Relaxed structures: amorphous SiO2/HfO2 with an oxide layer of 75% Yb and 25% Dy

Each slab has the added oxide between SiO2 below and HfO2 above. Learned potentials melted, quenched and relaxed it. DFT then relaxed only its middle, for up to 12 steps.

A slab (Dy2Hf24O108Si24Yb6), relaxed in r2SCAN:
164
Lattice="10.5 0 0 0 10.5 0 0 0 29" pbc="T T F"
O 5.556 5.339 5.238
O 2.915 6.08 5.265
O 3.831 10.454 5.278
O 4.749 7.971 5.359
O 6.627 9.704 5.382
O 1.243 9.675 5.513
Si 4.431 6.442 5.744
O 7.293 3.114 5.79
O 9.223 9.119 5.78
Si 5.069 9.499 5.817
O 1.045 4.351 5.899
O 0.517 7.113 5.897
Si 2.395 0.167 6.076
O 1.891 1.73 6.131
O 9.864 2.401 6.202
Si 6.113 4.17 6.237
Si 1.555 5.878 6.155
Si 0.204 8.68 6.289
Si 7.862 9.688 6.458
Si 0.844 2.901 6.635
O 4.822 3.277 6.709
Si 8.362 2.306 6.768
O 8.015 0.734 6.947
O 4.457 6.346 7.358
O 5.171 9.845 7.417
O 6.718 4.893 7.575
O 2.683 10.059 7.563
O 1.917 5.953 7.736
O 7.599 8.615 7.673
O 0.293 8.938 7.896
O 8.348 3.036 8.239
O 0.941 3.118 8.249
Si 4.509 2.993 8.289
Si 3.371 5.82 8.421
Si 4.021 10.445 8.398
O 3.85 1.557 8.488
Si 7.117 3.914 8.819
O 3.652 4.265 8.838
O 5.898 2.93 9.124
O 9.672 6.643 9.244
Si 10.323 8.153 9.249
Si 7.523 8.606 9.281
Si 1.143 2.403 9.711
O 7.187 7.099 9.683
O 3.222 6.611 9.822
O 9.05 9.094 9.795
O 3.917 9.821 9.835
O 10.463 1.469 10.08
O 7.758 4.688 10.102
O 1.152 8.216 10.107
O 6.551 9.534 10.164
Si 8.412 6.206 10.289
O 2.398 2.711 10.612
Si 2.233 7.338 10.898
Si 3.561 9.828 11.415
Yb 9.17 0.32 11.486
O 2.291 0.225 11.725
O 5.08 3.032 11.778
O 8.77 6.597 11.759
O 3.168 8.307 11.778
Si 6.246 9.194 11.776
Si 3.491 3.046 11.983
O 1.408 6.44 11.973
O 3.032 4.572 12.194
O 5.796 7.73 12.229
O 4.969 10.187 12.156
O 0.029 9.529 12.345
O 7.568 9.684 12.524
O 7.98 1.715 12.707
Si 1.124 0.064 12.894
O 0.226 1.45 12.94
Yb 6.814 3.812 12.885
O 9.013 4.202 12.991
Si 2.248 5.59 13.127
O 3.057 2.185 13.242
Yb 9.685 6.233 13.636
O 5.981 5.398 13.932
O 3.276 6.509 13.918
Hf 9.409 2.586 13.96
Hf 5.187 7.097 14.008
O 1.099 5.065 14.129
Dy 7.09 0.421 14.31
O 1.827 10.238 14.303
O 7.457 2.988 14.882
O 6.41 8.624 15.037
Yb 3.169 1.337 15.104
O 0.016 7.622 15.076
O 5.076 0.295 15.233
O 8.528 5.818 15.414
O 8.826 0.642 15.515
O 4.002 8.235 15.528
O 10.057 3.396 15.642
Dy 1.763 8.571 15.907
Si 5.17 9.282 15.889
O 2.941 3.222 16.184
Yb 1.204 4.565 16.246
Hf 8.268 4.108 16.484
O 2.794 10.483 16.692
Yb 9.367 7.18 16.862
Hf 9.234 0.663 17.432
O 0.329 1.76 17.523
O 1.25 6.691 17.453
O 10.349 9.304 17.461
O 5.377 9.421 17.512
O 9.848 5.112 17.608
O 5.152 1.88 17.705
O 8.052 2.408 17.829
O 7.145 5.021 17.813
O 4.375 5.319 17.89
Hf 3.814 3.446 17.966
Hf 3.778 0.12 18.349
O 7.774 7.822 18.262
O 1.924 4.099 18.48
O 7.735 0.158 18.849
O 2.902 1.795 19.017
O 2.63 9.164 18.979
Hf 6.556 1.883 19.115
Hf 0.617 5.543 19.094
Hf 5.867 5.589 19.093
Hf 6.58 8.963 19.185
Hf 0.987 2.256 19.27
Hf 0.753 9.068 19.262
O 0.038 0.388 19.741
O 5.342 3.667 19.691
O 5.312 0.269 19.778
O 10.317 3.794 19.836
O 10.406 7.324 19.768
O 5.341 7.42 19.762
O 1.183 2.06 21.389
O 6.433 2.061 21.387
O 1.185 5.561 21.391
O 6.434 5.562 21.389
O 1.187 9.055 21.394
O 6.435 9.058 21.39
O 3.907 2.068 21.583
O 9.156 2.059 21.581
O 3.905 5.571 21.585
O 9.157 5.563 21.585
O 3.907 9.066 21.584
O 9.159 9.06 21.584
Hf 5.022 0.316 21.87
Hf 10.273 0.311 21.872
Hf 5.022 3.819 21.871
Hf 10.272 3.812 21.871
Hf 5.024 7.317 21.873
Hf 10.276 7.312 21.876
Hf 2.436 2.067 22.973
Hf 7.684 2.06 22.971
Hf 2.436 5.567 22.977
Hf 7.687 5.561 22.974
Hf 2.439 9.065 22.978
Hf 7.688 9.06 22.974
O 1.141 0.317 23.346
O 6.389 0.315 23.345
O 1.14 3.817 23.347
O 6.39 3.815 23.345
O 6.395 7.312 23.347
O 3.583 0.318 23.395
O 8.832 0.31 23.396
O 3.583 3.818 23.397
O 8.832 3.809 23.395
O 1.145 7.311 23.352
O 3.588 7.319 23.404
O 8.837 7.312 23.402

A slab (Dy2Hf24O108Si24Yb6), relaxed in r2SCAN:
164
Lattice="10.5 0 0 0 10.5 0 0 0 29" pbc="T T F"
O 7.792 6.409 5.221
O 9.318 0.576 5.335
O 5.131 6.697 5.329
O 4.4 3.028 5.411
O 6.5 4.325 5.374
O 0.735 9.336 5.359
O 9.634 3.344 5.505
O 1.735 3.892 5.596
O 2.828 7.731 5.618
O 7.236 1.981 5.66
O 10.344 5.91 5.712
Si 6.416 5.857 5.796
Si 8.843 1.992 5.995
Si 5.953 2.95 5.976
O 9.013 8.357 5.975
Si 0.259 4.372 6.116
Si 9.833 9.723 6.071
Si 9.035 6.769 6.177
Si 2.049 9.017 6.216
Si 3.193 3.701 6.324
O 2.794 10.474 6.324
Si 3.943 6.858 6.432
O 3.531 5.275 6.806
O 3.059 2.506 7.447
O 6.294 5.914 7.425
O 9.304 1.963 7.564
O 5.747 2.725 7.565
Si 2.815 0.906 7.676
O 0.318 4.396 7.743
O 8.743 6.346 7.749
O 4.352 7.884 7.668
O 1.593 8.544 7.699
O 9.842 10.011 7.671
Si 10.226 0.905 8.398
O 1.346 0.961 8.367
Si 7.461 5.685 8.527
O 3.918 0.04 8.562
O 2.039 6.226 8.688
O 7.516 4.09 8.844
Si 1.477 4.786 8.774
Si 4.306 8.972 8.896
Si 6.157 3.161 9.075
Si 1.721 7.797 9.141
O 4.843 3.948 9.626
O 5.746 8.924 9.568
O 9.574 0.908 9.837
O 2.15 3.789 9.768
O 7.186 6.674 9.815
O 3.103 8.362 9.839
O 6.519 1.979 10.089
O 0.508 7.633 10.113
Si 6.848 8.158 10.515
O 8.141 9.139 10.57
Si 3.609 3.869 10.7
Si 9.045 10.454 11.057
O 3.644 2.457 11.478
O 3.531 5.206 11.52
Si 6.78 1.844 11.716
O 10.336 9.957 11.786
O 8.098 0.953 11.913
O 6.147 7.974 11.968
Yb 0.417 8.08 12.186
O 5.594 0.847 12.342
O 6.71 3.239 12.48
Dy 4.178 7.003 12.529
Si 4.106 1.508 12.739
O 2.361 8.074 12.837
O 3.181 0.257 13.026
O 4.319 2.436 14.048
O 10.04 7.311 13.997
Yb 6.324 9.469 13.969
O 8.373 9.483 13.992
Dy 5.854 4.029 14.326
O 4.528 5.737 14.309
O 4.469 8.387 14.315
O 0.602 9.554 14.277
Hf 2.551 9.409 14.38
Si 9.67 8.827 14.609
O 5.423 0.163 15.44
O 6.637 7.739 15.495
O 2.269 0.895 15.679
O 10.485 2.822 15.689
O 2.541 7.814 15.813
Hf 4.567 7.007 15.857
Hf 4.296 1.629 16.085
Si 1.414 2.28 16.125
O 5.812 2.968 16.116
O 2.693 3.323 16.123
Yb 0.52 6.811 16.12
O 9.658 8.532 16.189
O 8.963 5.854 16.293
Si 7.573 6.695 16.413
O 6.397 5.531 16.465
Yb 9.715 3.836 17.599
O 0.983 5.205 17.616
O 4.152 5.326 17.657
O 4.13 0.111 17.756
O 1.145 2.462 17.821
O 7.68 7.626 17.797
O 4.424 7.939 17.752
O 7.879 0.094 17.858
O 4.283 2.672 17.993
O 7.769 3.036 17.964
Hf 5.967 3.915 17.973
O 0.931 7.801 18.023
O 0.908 10.374 17.994
Yb 6.102 9.453 18.059
Hf 2.622 4.056 18.194
Yb 9.575 9.311 18.206
Hf 2.557 9.323 18.31
O 9.421 5.493 19.178
O 6.179 5.521 19.285
Hf 7.878 1.476 19.375
Hf 4.365 6.672 19.387
Hf 0.788 1.316 19.513
Hf 4.322 1.364 19.545
Hf 0.715 6.471 19.454
O 6.059 0.363 19.617
O 2.569 5.555 19.637
Hf 7.828 6.646 19.575
O 9.736 2.796 19.738
O 2.612 0.224 19.796
O 9.558 0.315 19.775
O 2.595 2.843 19.911
O 6.015 2.868 19.862
O 9.548 7.936 19.924
O 6.085 8.031 19.887
O 2.779 8.085 19.875
O 0.856 6.915 21.543
O 4.356 6.916 21.543
O 7.857 6.916 21.545
O 0.856 1.664 21.552
O 4.353 1.665 21.551
O 7.854 1.665 21.553
O 0.856 4.191 21.741
O 4.353 4.191 21.738
O 7.854 4.192 21.741
O 0.855 9.443 21.741
O 4.361 9.444 21.74
O 7.859 9.445 21.738
Hf 2.604 3.074 22.034
Hf 6.103 3.076 22.031
Hf 9.604 3.076 22.032
Hf 2.608 8.328 22.024
Hf 6.109 8.328 22.024
Hf 9.606 8.327 22.027
Hf 0.856 0.411 23.135
Hf 4.358 0.411 23.134
Hf 7.857 0.412 23.135
Hf 0.857 5.663 23.129
Hf 4.355 5.664 23.127
Hf 7.856 5.664 23.129
O 2.603 1.704 23.509
O 6.101 1.708 23.507
O 9.607 1.706 23.507
O 2.604 6.956 23.496
O 6.106 6.959 23.498
O 9.608 6.957 23.501
O 2.606 4.514 23.558
O 6.103 4.518 23.553
O 9.604 4.516 23.556
O 2.608 9.762 23.554
O 6.111 9.764 23.556
O 9.604 9.763 23.559

A slab (Dy2Hf24O108Si24Yb6), relaxed in r2SCAN:
164
Lattice="10.5 0 0 0 10.5 0 0 0 29" pbc="T T F"
O 3.676 7.601 5.104
O 3.082 10.198 5.237
O 5.307 5.463 5.319
O 2.122 2.226 5.4
O 2.661 4.949 5.394
O 0.123 4.007 5.595
O 5.762 9.239 5.61
Si 3.829 6.07 5.7
O 0.396 0.261 5.828
O 7.292 7.121 5.844
Si 4.127 9.036 5.782
O 7.866 4.524 5.852
O 8.358 9.813 5.907
Si 1.979 0.696 5.976
O 8.884 2.026 5.953
Si 1.704 3.715 5.957
Si 6.698 5.622 6.199
Si 9.169 3.607 6.277
Si 7.172 8.71 6.276
Si 9.377 0.523 6.405
O 3.804 6.419 7.283
O 4.008 9.13 7.399
O 2.336 0.606 7.571
O 1.901 3.538 7.559
O 6.119 5.39 7.751
O 9.402 3.874 7.863
O 7.287 8.563 7.91
O 9.405 0.626 8.033
O 8.967 6.445 8.146
Si 3.455 10.267 8.395
Si 4.685 5.792 8.475
Si 9.754 5.168 8.767
O 0.86 5.498 8.82
Si 8.414 7.812 8.821
O 4.608 0.813 8.917
Si 2.113 4.35 8.928
O 3.711 4.586 8.96
O 9.584 8.847 9.315
Si 9.764 10.487 9.451
O 2.768 9.437 9.61
O 0.744 0.495 9.828
O 4.885 6.713 9.757
O 7.731 7.167 10.16
O 9.3 4.971 10.294
O 1.715 3.786 10.362
Si 4.622 1.2 10.583
O 8.78 0.349 10.705
Si 1.877 10.194 10.727
O 5.082 2.763 10.849
O 2.503 6.817 10.988
O 2.985 0.977 11.107
Si 8.202 5.931 11.118
Si 4.097 7 11.198
Yb 0.897 5.662 11.445
O 6.983 4.93 11.488
O 5.493 0.306 11.593
O 4.593 8.497 11.57
O 10.038 2.443 11.7
Si 8.752 1.564 11.836
O 7.415 2.42 11.791
Si 6.212 3.492 11.868
O 1.011 9.536 11.883
Yb 1.52 2.492 12.032
O 9.315 6.604 12.118
O 4.58 6.042 12.387
O 7.245 8.913 12.352
Si 5.683 9.349 12.433
Dy 9.332 8.841 12.493
O 1.381 4.372 12.927
O 8.773 0.733 13.27
O 5.542 3.655 13.321
O 5.274 9.326 13.991
O 1.985 2.03 14.08
O 6.408 1.196 14.437
Dy 4.931 5.58 14.362
O 10.019 8.058 14.509
Si 7.993 1.397 14.612
Yb 4.528 2.191 14.759
O 1.88 6.439 14.755
O 8.543 2.846 14.973
Yb 1.621 4.244 14.973
O 3.69 4.118 15.308
Si 0.449 6.896 15.275
O 0.603 0.037 15.538
Si 1.789 1.133 15.468
O 10.175 5.459 15.509
O 6.867 5.675 15.592
O 8.269 0.289 15.781
O 3.297 0.68 15.754
Yb 6.091 9.922 15.827
Hf 9.609 9.355 16.15
Yb 8.527 4.425 16.292
O 1.24 2.418 16.441
O 7.743 8.41 16.377
O 5.016 7.948 16.643
O 5.351 2.264 16.656
O 0.493 7.697 16.726
Hf 6.707 6.918 17.108
O 5.654 4.877 17.937
O 5.707 10.113 18.038
Hf 4.484 3.193 18.05
O 9.806 3.919 18.05
O 2.492 4.417 18.12
O 9.901 9.514 18.135
O 8.188 6.036 18.238
O 2.528 9.631 18.215
Hf 1.08 2.936 18.37
Hf 4.384 8.617 18.439
Hf 1.043 8.261 18.581
O 2.903 1.973 18.77
O 2.886 7.254 18.978
O 5.818 7.303 19.124
O 8.046 1.364 19.15
O 0.566 1.383 19.526
O 5.437 2.303 19.502
O 0.459 6.59 19.504
Hf 9.464 5.188 19.558
Hf 6.292 0.565 19.691
Hf 9.396 0.151 19.75
Hf 2.426 0.369 19.791
Hf 6.059 5.443 19.771
Hf 2.375 5.52 19.771
O 0.806 4.173 20.213
O 4.221 4.689 20.237
O 4.251 9.818 20.22
O 7.742 4.459 20.314
O 0.851 9.454 20.276
O 7.76 9.6 20.326
O 2.511 0.313 21.897
O 6.011 0.316 21.892
O 9.502 0.315 21.894
O 2.513 5.565 21.902
O 6.016 5.567 21.904
O 9.504 5.566 21.905
O 2.516 3.036 22.09
O 6.012 3.039 22.096
O 9.511 3.039 22.093
O 2.514 8.286 22.093
O 6.017 8.285 22.096
O 9.513 8.285 22.093
Hf 0.764 4.152 22.382
Hf 4.264 4.152 22.384
Hf 7.762 4.156 22.387
Hf 0.763 9.4 22.379
Hf 4.266 9.4 22.377
Hf 7.764 9.402 22.377
Hf 2.513 1.563 23.48
Hf 6.012 1.561 23.48
Hf 9.51 1.565 23.479
Hf 2.515 6.815 23.485
Hf 6.016 6.814 23.49
Hf 9.513 6.816 23.489
O 0.756 0.268 23.85
O 4.266 0.266 23.85
O 7.759 0.269 23.851
O 0.764 2.709 23.903
O 4.261 2.708 23.91
O 7.762 2.71 23.91
O 0.765 5.518 23.857
O 4.264 5.518 23.859
O 7.761 5.519 23.867
O 0.764 7.961 23.908
O 4.265 7.96 23.907
O 7.766 7.963 23.912

A slab (Dy2Hf24O108Si24Yb6), relaxed in r2SCAN:
164
Lattice="10.5 0 0 0 10.5 0 0 0 29" pbc="T T F"
O 2.317 4.683 5.11
O 4.77 3.497 5.304
O 10.159 4.002 5.273
O 4.715 6.122 5.381
O 7.372 3.883 5.663
Si 3.841 4.795 5.703
O 1.594 2.268 5.884
Si 1.159 3.825 5.899
O 6.919 7.622 5.915
O 6.469 1.469 6.136
Si 6.066 3.047 6.187
Si 8.874 3.632 6.224
O 2.811 0.039 6.257
O 8.157 9.908 6.257
Si 5.41 7.195 6.391
O 8.982 2.022 6.518
O 4.389 8.449 6.459
O 9.612 7.793 6.671
Si 7.846 0.887 6.814
Si 8.081 8.376 6.798
Si 2.26 1.358 7.033
Si 3.17 9.232 7.15
O 3.602 4.779 7.302
O 1.856 8.238 7.317
O 1.033 4.197 7.486
O 8.996 4.578 7.547
O 3.384 2.216 7.845
O 5.712 3.369 7.759
Si 0.318 7.854 7.792
O 5.585 6.609 7.906
O 1.217 0.791 8.136
Si 4.162 3.597 8.244
O 7.768 0.681 8.399
Si 10.361 4.846 8.4
O 7.567 8.204 8.358
O 3.718 9.927 8.526
O 0.245 6.421 8.566
O 10.392 9.069 8.768
Si 6.39 7.404 9.064
Si 0.482 10.469 9.326
O 4.108 4.145 9.724
O 9.821 0.899 9.911
Si 8.191 1.004 9.932
O 10.127 4.3 9.937
O 5.631 8.567 9.865
O 6.973 6.22 9.975
Si 4.215 9.368 9.998
O 8.005 2.615 10.26
O 3.307 8.094 10.493
O 1.385 10.102 10.643
O 4.211 0.069 11.026
Si 9.02 3.616 10.995
O 7.519 0.111 11.054
Si 3.992 4.574 11.261
O 2.831 5.764 11.504
Si 6.884 5.806 11.521
O 8.135 4.769 11.778
O 5.443 5.046 11.802
Si 3.025 7.39 11.914
O 3.218 3.363 11.955
O 10.013 2.969 12.119
Si 0.843 9.434 12.089
O 9.789 9.221 12.212
Yb 3.078 1.26 12.265
O 6.98 7.118 12.434
O 1.586 8.004 12.382
Dy 1.159 4.4 12.582
Yb 7.776 9.312 12.642
O 1.348 0.133 13.095
O 4.03 7.396 13.131
O 4.496 1.275 13.682
Yb 10.374 1.557 13.856
O 1.599 2.787 13.92
O 0.046 5.532 13.957
O 6.053 9.453 14.02
O 8.508 0.363 14.231
Yb 5.759 7.124 14.323
Si 5.216 0.208 14.617
O 8.462 2.894 14.659
Yb 8.583 5.081 14.945
O 7.911 7.274 14.879
Si 7.875 1.49 15.217
O 6.188 5.096 15.154
O 6.285 1.189 15.528
O 3.041 4.9 15.745
Dy 1.217 6.448 15.665
O 4.134 10.181 15.66
Yb 2.469 2.774 15.875
O 0.421 1.599 16.104
O 10.276 8.138 16.326
O 4.897 7.098 16.377
O 10.091 5.071 16.496
Hf 4.878 4.953 16.635
Hf 8.343 8.02 16.623
O 2.277 8.139 16.59
O 8.384 1.38 16.765
O 4.415 2.831 16.783
Hf 4.052 8.79 17.076
Si 9.914 1.456 17.368
O 7.413 9.562 17.439
O 7.609 6.443 17.529
Hf 5.774 1.669 17.716
O 1.819 3.317 17.827
O 6.732 3.452 17.832
Hf 0.824 8.764 18.003
O 2.333 10.165 17.976
O 1.262 6.47 18.066
O 4.991 10.35 18.178
O 10.032 0.078 18.266
Hf 0.339 4.64 18.27
O 9.742 2.75 18.384
O 3.977 5.099 18.65
O 9.322 8.178 18.832
O 3.971 8.193 19.048
Hf 8.138 9.897 19.218
O 4.505 1.916 19.347
Hf 3.033 3.269 19.412
Hf 7.968 3.387 19.363
O 9.3 5.034 19.446
Hf 7.984 6.634 19.445
Hf 2.819 6.65 19.432
Hf 3.427 0.051 19.51
O 7.29 1.366 19.535
O 1.536 8.337 19.895
O 2.022 1.508 19.953
O 1.694 4.832 19.972
O 6.85 4.987 19.981
O 6.997 8.4 19.952
O 2.91 3.184 21.541
O 8.161 3.181 21.544
O 2.905 6.691 21.538
O 8.157 6.68 21.543
O 2.912 10.183 21.536
O 8.163 10.176 21.544
O 0.385 3.184 21.732
O 5.637 3.183 21.738
O 0.381 6.685 21.732
O 5.632 6.683 21.735
O 0.386 10.183 21.731
O 5.637 10.182 21.737
Hf 1.502 1.434 22.022
Hf 6.752 1.432 22.03
Hf 1.499 4.936 22.023
Hf 6.749 4.934 22.029
Hf 1.501 8.434 22.02
Hf 6.75 8.432 22.028
Hf 4.165 3.182 23.125
Hf 9.417 3.181 23.125
Hf 4.162 6.684 23.123
Hf 9.415 6.682 23.125
Hf 4.165 10.181 23.122
Hf 9.42 10.18 23.124
O 0.066 1.431 23.545
O 2.873 1.435 23.493
O 8.126 1.434 23.499
O 0.064 4.933 23.547
O 2.87 4.938 23.494
O 8.123 4.934 23.498
O 0.066 8.433 23.547
O 2.872 8.439 23.494
O 8.123 8.431 23.501
O 5.314 1.432 23.55
O 5.31 4.933 23.551
O 5.313 8.43 23.55

A slab (Dy2Hf24O108Si24Yb6), relaxed in r2SCAN:
164
Lattice="10.5 0 0 0 10.5 0 0 0 29" pbc="T T F"
O 1.498 8.148 5.112
O 4.139 8.991 5.242
O 9.318 9.075 5.214
O 3.448 6.298 5.532
O 6.758 9.815 5.482
Si 2.994 7.885 5.715
Si 0.307 8.926 5.903
O 0.81 10.486 6.007
Si 8.231 9.89 6.14
Si 5.265 9.789 6.168
O 5.073 0.924 6.343
O 8.931 0.849 6.532
O 4.364 3.748 6.573
O 0.397 2.699 6.785
Si 3.603 5.219 6.793
Si 0.012 1.104 6.895
Si 4.455 2.186 7.18
O 2.082 4.79 7.224
O 2.825 8.132 7.323
O 10.45 8.149 7.322
O 2.952 1.601 7.378
O 5.263 8.869 7.546
O 8.076 9.159 7.573
Si 1.056 3.74 7.893
O 4.382 6.175 7.901
O 8.307 6.559 7.993
Si 4.171 7.804 8.181
Si 9.045 8.014 8.151
O 0.596 0.721 8.393
O 5.297 2.321 8.579
Si 2.056 1.378 8.711
O 6.665 4.502 8.694
O 10.365 4.466 8.7
O 1.784 2.93 9.118
Si 7.566 5.771 9.194
Si 6.505 3.031 9.397
O 7.779 2.104 9.632
O 3.511 7.875 9.66
O 2.847 0.562 9.816
O 9.145 8.189 9.76
O 1.054 6.378 10.032
O 6.821 6.936 10.09
Si 10.39 5.21 10.151
O 8.726 5.287 10.282
Si 2.257 7.393 10.596
Si 7.927 7.976 10.859
O 6.03 3.421 10.958
O 1.429 8.668 11.159
O 7.236 9.404 11.183
Si 3.188 0.592 11.403
Yb 8.171 0.997 11.37
O 9.877 10.389 11.513
O 0.158 4.478 11.595
O 3.83 2.058 11.766
O 3.085 6.609 11.769
O 4.084 9.857 11.781
Si 0.747 9.848 12.043
Si 5.34 2.461 12.121
O 1.803 0.557 12.25
O 8.426 7.168 12.161
O 6.219 1.115 12.29
Yb 5.798 9.591 12.826
Dy 7.495 4.672 12.854
Si 0.234 4.984 13.145
O 8.402 2.598 13.211
O 1.009 6.418 13.21
Si 2.659 6.626 13.332
O 5.501 3.443 13.372
O 0.486 9.25 13.584
O 9.317 5.39 13.823
O 2.86 8.148 13.895
O 1.029 3.911 14.015
O 7.597 8.881 13.965
Yb 9.413 7.667 14.053
O 3.355 5.553 14.246
O 6.496 5.525 14.597
Si 1.636 8.83 14.734
Si 8.688 2.206 14.809
O 5.383 10.25 14.881
O 10.312 1.909 15.084
Yb 4.747 4.312 15.088
O 8.038 0.801 15.284
Si 0.879 3.079 15.383
O 0.813 7.741 15.58
Hf 7.086 9.638 15.679
O 8.35 3.403 15.83
O 2.164 9.899 15.781
O 2.35 2.567 15.861
Dy 3.834 0.778 16.051
O 8.525 7.757 16.108
O 5.831 7.782 16.232
O 5.057 2.619 16.293
Hf 7.14 6.318 16.274
O 0.485 3.927 16.767
O 6.647 4.776 17.63
Yb 1.605 8.143 17.6
O 4.253 9.893 17.723
O 7.256 9.649 17.829
Yb 9.058 2.909 17.886
O 3.704 4.486 17.883
O 10.375 6.835 17.877
O 3.603 7.266 17.908
O 10.453 9.516 17.938
O 7.131 2.007 18.023
Hf 2.042 3.229 17.957
Hf 5.416 3.009 18.225
O 7.189 7.129 18.213
Hf 5.34 8.204 18.207
O 3.443 1.84 18.282
Hf 8.922 8.208 18.335
O 0.641 1.887 18.442
Hf 7.213 0.51 19.425
Hf 3.53 5.838 19.403
Hf 0.083 0.279 19.463
Hf 3.856 0.268 19.49
O 8.934 4.345 19.547
Hf 7.08 5.613 19.527
Hf 0.068 5.793 19.548
O 8.949 1.477 19.594
O 1.79 6.865 19.611
O 5.441 1.521 19.735
O 1.774 4.272 19.737
O 5.317 6.764 19.711
O 1.98 9.896 19.802
O 5.511 4.235 19.946
O 8.908 6.864 19.939
O 5.442 9.458 19.931
O 8.866 9.504 19.956
O 0.168 0.174 21.576
O 3.654 0.166 21.57
O 7.173 0.168 21.575
O 0.17 5.423 21.571
O 3.67 5.419 21.574
O 7.151 5.422 21.576
O 0.164 2.9 21.773
O 3.663 2.89 21.757
O 7.158 2.896 21.763
O 0.168 8.146 21.763
O 3.667 8.142 21.765
O 7.17 8.146 21.773
Hf 1.916 4.013 22.054
Hf 5.408 4.015 22.058
Hf 8.911 4.011 22.056
Hf 1.917 9.264 22.056
Hf 5.416 9.257 22.055
Hf 8.92 9.265 22.062
Hf 0.165 1.427 23.159
Hf 3.66 1.426 23.151
Hf 7.161 1.429 23.154
Hf 0.168 6.679 23.154
Hf 3.666 6.675 23.158
Hf 7.165 6.675 23.16
O 1.912 0.135 23.531
O 5.411 0.135 23.518
O 8.918 0.137 23.533
O 1.918 5.386 23.525
O 5.411 5.383 23.536
O 8.914 5.386 23.522
O 1.918 2.578 23.582
O 5.408 2.576 23.582
O 8.907 2.576 23.581
O 1.916 7.828 23.584
O 5.415 7.825 23.585
O 8.921 7.825 23.585

A slab (Dy2Hf24O108Si24Yb6), relaxed in r2SCAN:
164
Lattice="10.5 0 0 0 10.5 0 0 0 29" pbc="T T F"
O 9.98 6.447 5.165
O 8.835 9.25 5.186
O 1.002 4.284 5.511
O 8.344 1.584 5.593
Si 9.176 7.733 5.804
O 3.7 4.014 5.929
O 8.813 4.104 5.907
O 4.013 0.08 5.967
O 2.123 1.965 6.032
Si 10.143 5.045 6.006
O 7.734 7.048 5.996
O 5.351 8.254 5.96
Si 8.335 0.041 6.115
O 6.27 3.27 6.177
Si 2.203 3.553 6.337
Si 7.845 2.907 6.428
O 1.362 9.98 6.391
O 5.545 5.747 6.547
O 6.756 10.362 6.454
Si 2.582 0.539 6.619
Si 5.262 9.753 6.583
Si 5.084 4.227 6.745
Si 6.294 7.138 6.677
O 10.095 8.07 7.1
O 9.394 0.018 7.37
Si 0.196 9.522 7.456
O 10.331 5.324 7.608
O 1.98 3.914 7.925
O 7.871 2.614 8.043
O 2.798 0.661 8.219
O 6.611 7.559 8.224
O 4.989 9.603 8.17
O 4.756 4.007 8.315
Si 0.583 4.335 8.655
O 10.26 2.956 8.827
O 0.914 9.46 8.905
Si 5.796 8.588 9.184
Si 8.793 2.645 9.399
Si 1.954 0.092 9.476
Si 4.647 3.995 9.917
O 0.797 5.193 10.002
O 4.662 7.91 10.149
O 6.968 9.236 10.104
O 1.261 1.246 10.345
O 8.233 3.876 10.251
O 3.325 4.801 10.305
O 2.944 9.782 10.417
O 9.133 1.45 10.482
O 4.556 2.509 10.623
O 5.86 4.781 10.618
Si 2.07 5.533 10.909
O 2.321 7.132 11.073
Si 3.4 8.392 11.053
Si 0.034 1.553 11.391
Si 7.172 4.233 11.414
O 5.793 0.359 11.665
Si 6.825 9.585 11.683
Si 5.346 1.904 11.919
O 0.184 3.106 11.915
O 6.682 2.819 12.139
O 7.737 5.288 12.42
O 6.147 8.265 12.366
O 1.835 5.085 12.47
O 0.196 0.57 12.65
O 3.37 8.748 12.624
O 8.032 10.027 12.641
Si 0.875 3.892 13.179
O 4.634 1.757 13.364
O 10.425 7.644 13.409
Yb 2.07 7.221 13.67
Yb 8.845 6.282 13.809
Si 5.708 8.028 13.925
Yb 9.829 9.629 13.872
Dy 3.39 0.014 14.039
O 1.613 2.825 14.117
O 10.362 4.758 14.121
O 4.522 6.882 14.081
Yb 6.899 0.753 14.339
O 5.309 9.532 14.482
O 8.461 2.258 14.656
O 7.029 7.429 14.676
O 1.985 8.923 14.907
O 8.213 9.962 15.3
O 2.237 5.806 15.351
Yb 0.06 2.205 15.495
Yb 4.389 5.37 15.471
O 6.729 4.864 15.657
O 0.109 0.048 15.832
O 9.21 6.579 15.963
O 2.861 0.623 16.103
Hf 7.819 3.251 16.249
O 6.422 1.502 16.317
Hf 0.457 5.682 16.468
O 9.697 4.037 16.617
Hf 7.313 6.733 16.674
Hf 1.544 9.372 16.795
O 5.177 6.637 16.919
Hf 8.806 10.345 17.147
O 1.377 2.602 17.184
O 0.94 7.49 17.188
O 9.126 1.79 17.299
Si 2.581 1.568 17.392
O 7.387 8.578 17.571
O 3.285 8.57 17.829
O 3.915 2.364 17.883
O 6.688 3.388 17.944
O 2.938 5.189 18.1
O 10.281 9.38 18.119
Hf 5.917 1.571 18.274
O 7.638 5.889 18.433
O 2.164 0.374 18.477
Hf 4.074 6.758 18.503
O 0.089 5.621 18.553
O 7.519 0.363 18.787
Dy 10.358 3.399 18.882
Hf 10.489 7.59 19.111
O 5.057 10.492 19.201
Hf 3.542 3.807 19.447
Hf 6.891 9.1 19.446
Hf 3.34 9.606 19.524
Hf 6.921 4.466 19.569
O 5.01 5.345 19.613
O 1.801 2.983 19.924
O 8.509 3.217 19.949
O 1.774 8.056 19.927
O 5.052 8.078 19.863
O 5.303 2.793 19.961
O 8.634 8.091 19.954
O 3.413 4.126 21.578
O 6.918 4.131 21.581
O 10.415 4.128 21.575
O 3.428 9.38 21.586
O 6.924 9.382 21.591
O 10.419 9.377 21.588
O 3.419 1.604 21.776
O 6.92 1.607 21.782
O 10.419 1.603 21.77
O 3.419 6.857 21.773
O 6.919 6.857 21.78
O 10.419 6.856 21.774
Hf 1.668 2.721 22.06
Hf 5.168 2.722 22.067
Hf 8.671 2.722 22.063
Hf 1.67 7.972 22.068
Hf 5.171 7.974 22.073
Hf 8.671 7.976 22.073
Hf 3.421 0.138 23.167
Hf 6.921 0.14 23.172
Hf 10.421 0.14 23.166
Hf 3.416 5.386 23.16
Hf 6.918 5.387 23.165
Hf 10.417 5.386 23.158
O 1.666 4.097 23.529
O 5.166 4.097 23.534
O 8.668 4.098 23.532
O 1.673 9.348 23.537
O 5.171 9.35 23.542
O 8.671 9.349 23.545
O 1.667 1.29 23.591
O 5.168 1.29 23.596
O 8.674 1.291 23.593
O 1.668 6.536 23.589
O 5.165 6.536 23.596
O 8.67 6.537 23.593
